Relaxed crystal structures

CsPbI3 (Pm-3m), relaxed in r2SCAN:
{"group": "Pm-3m", "cell": {"a": 6.337}, "sites": [["Cs", "1a", 0, 0, 0], ["Pb", "1b", 0.5, 0.5, 0.5], ["I", "3c", 0, 0.5, 0.5]]}

CsSnI3 (Pm-3m), relaxed in r2SCAN:
{"group": "Pm-3m", "cell": {"a": 6.221}, "sites": [["Cs", "1a", 0, 0, 0], ["Sn", "1b", 0.5, 0.5, 0.5], ["I", "3c", 0, 0.5, 0.5]]}

CsAuI3 (I4/mmm), relaxed in r2SCAN:
{"group": "I4/mmm", "cell": {"a": 8.354, "c": 12.265}, "sites": [["Cs", "4d", 0, 0.5, 0.25], ["Au", "2a", 0, 0, 0], ["Au", "2b", 0, 0, 0.5], ["I", "8h", 0.2273, 0.2273, 0], ["I", "4e", 0, 0, 0.287]]}

Cs2SnI6 (Fm-3m), relaxed in r2SCAN:
{"group": "Fm-3m", "cell": {"a": 11.839}, "sites": [["Cs", "8c", 0.25, 0.25, 0.25], ["Sn", "4a", 0, 0, 0], ["I", "24e", 0.2437, 0, 0]]}

Cs2SbI5 (P4/mmm), relaxed in r2SCAN:
{"group": "P4/mmm", "cell": {"a": 8.505, "c": 5.916}, "sites": [["Cs", "2e", 0, 0.5, 0.5], ["Sb", "1a", 0, 0, 0], ["I", "1b", 0, 0, 0.5], ["I", "4j", 0.2508, 0.2508, 0]]}

CsSnI3 (Pmmm), relaxed in r2SCAN:
{"group": "Pmmm", "cell": {"a": 4.565, "b": 8.369, "c": 6.159}, "sites": [["Cs", "1g", 0, 0.5, 0.5], ["Sn", "1a", 0, 0, 0], ["I", "1c", 0, 0, 0.5], ["I", "2o", 0.5, 0.2689, 0]]}

CsSnI3 (Cmmm), relaxed in r2SCAN:
{"group": "Cmmm", "cell": {"a": 18.025, "b": 8.545, "c": 6.227}, "sites": [["Cs", "4h", 0.3482, 0, 0.5], ["Sn", "4g", 0.1195, 0, 0], ["I", "4h", 0.1277, 0, 0.5], ["I", "4i", 0, 0.2686, 0], ["I", "4e", 0.25, 0.25, 0]]}

CsAsI4 (Cmcm), relaxed in PBE:
{"group": "Cmcm", "cell": {"a": 5.738, "b": 24.051, "c": 8.445}, "sites": [["Cs", "4c", 0, 0.415, 0.25], ["As", "4c", 0, 0.1019, 0.25], ["I", "4a", 0, 0, 0], ["I", "4c", 0, 0.581, 0.25], ["I", "8f", 0, 0.1758, 0.0128]]}

Cs2GeI4 (Cmcm), relaxed in PBE:
{"group": "Cmcm", "cell": {"a": 5.967, "b": 26.796, "c": 8.654}, "sites": [["Cs", "4c", 0, 0.4292, 0.25], ["Cs", "4c", 0, 0.718, 0.25], ["Ge", "4c", 0, 0.0832, 0.25], ["I", "4a", 0, 0, 0], ["I", "4c", 0, 0.5767, 0.25], ["I", "8f", 0, 0.1614, 0.0047]]}

CsSbI4 (Cmcm), relaxed in r2SCAN:
{"group": "Cmcm", "cell": {"a": 6.018, "b": 23.716, "c": 8.492}, "sites": [["Cs", "4c", 0, 0.4113, 0.25], ["Sb", "4c", 0, 0.1032, 0.25], ["I", "4a", 0, 0, 0], ["I", "4c", 0, 0.5866, 0.25], ["I", "8f", 0, 0.1818, -0.0014]]}

CsSnI3 (P4/mbm), relaxed in r2SCAN:
{"group": "P4/mbm", "cell": {"a": 8.68, "c": 6.307}, "sites": [["Cs", "2c", 0, 0.5, 0.5], ["Sn", "2a", 0, 0, 0], ["I", "2b", 0, 0, 0.5], ["I", "4g", 0.1985, 0.6985, 0]]}
